Relaxed point defects in BaCu2Se2 (Pnma)

Each is one defect in a periodic cell, named by the atoms that it adds and removes. Nearby atoms may have rearranged, and its site needn't be the most stable one. Unless it was free, the lattice is the bulk crystal's, which may come from another functional.

One Se vacancy (Ba12Cu24Se23), relaxed in r2SCAN:
59
Lattice="9.5762 -4.1977 0 19.1523 -4.1977 -10.7833 0 12.5932 0" pbc="T T T"
Se 20.676 3.107 -10.36
Se 20.664 7.387 -10.354
Cu 23.175 -5.241 -10.308
Cu 23.192 3.126 -10.307
Cu 21.303 -1.032 -10.207
Cu 19.778 -2.951 -9.659
Cu 19.761 0.877 -9.651
Cu 19.666 5.236 -9.606
Se 23.661 -3.147 -8.972
Se 23.656 1.041 -8.974
Se 23.737 5.238 -8.967
Ba 16.721 3.144 -8.925
Ba 16.844 7.353 -8.889
Ba 16.743 -1.042 -8.797
Ba 21.64 -5.245 -7.294
Se 19.003 -3.103 -7.267
Se 18.977 1.021 -7.259
Ba 21.623 3.146 -7.303
Ba 21.685 -1.049 -7.183
Se 18.946 5.232 -7.244
Cu 14.889 -3.154 -6.584
Cu 14.869 1.019 -6.623
Cu 14.888 5.286 -6.638
Cu 18.459 -5.242 -5.884
Cu 18.421 -1.053 -5.852
Cu 18.385 3.142 -5.891
Se 15.891 -1.06 -5.771
Se 15.872 3.148 -5.836
Se 15.928 7.357 -5.826
Se 12.864 -3.136 -4.973
Cu 10.337 0.996 -4.952
Cu 10.332 9.496 -4.955
Se 12.889 1.028 -4.933
Cu 10.309 5.259 -4.945
Se 12.856 5.264 -4.941
Cu 13.855 3.159 -4.161
Cu 13.856 7.363 -4.21
Cu 13.901 -1.072 -4.059
Se 9.769 -1.041 -3.586
Se 9.785 3.148 -3.568
Se 9.767 7.346 -3.593
Ba 7.118 1.038 -3.45
Ba 7.074 5.245 -3.471
Ba 7.129 9.462 -3.495
Ba 11.867 -3.17 -1.957
Ba 11.884 1.07 -1.942
Ba 11.885 5.251 -1.897
Se 4.987 -1.051 -1.832
Se 5.027 7.383 -1.801
Se 4.868 3.131 -1.667
Cu 9.069 3.14 -1.17
Cu 9.071 7.352 -1.192
Cu 5.515 0.996 -0.462
Cu 5.517 5.272 -0.459
Cu 5.552 9.494 -0.466
Se 8.12 -3.095 -0.421
Se 8.103 1.004 -0.401
Se 8.05 5.248 -0.433
Cu 9.486 -1.041 -0.286
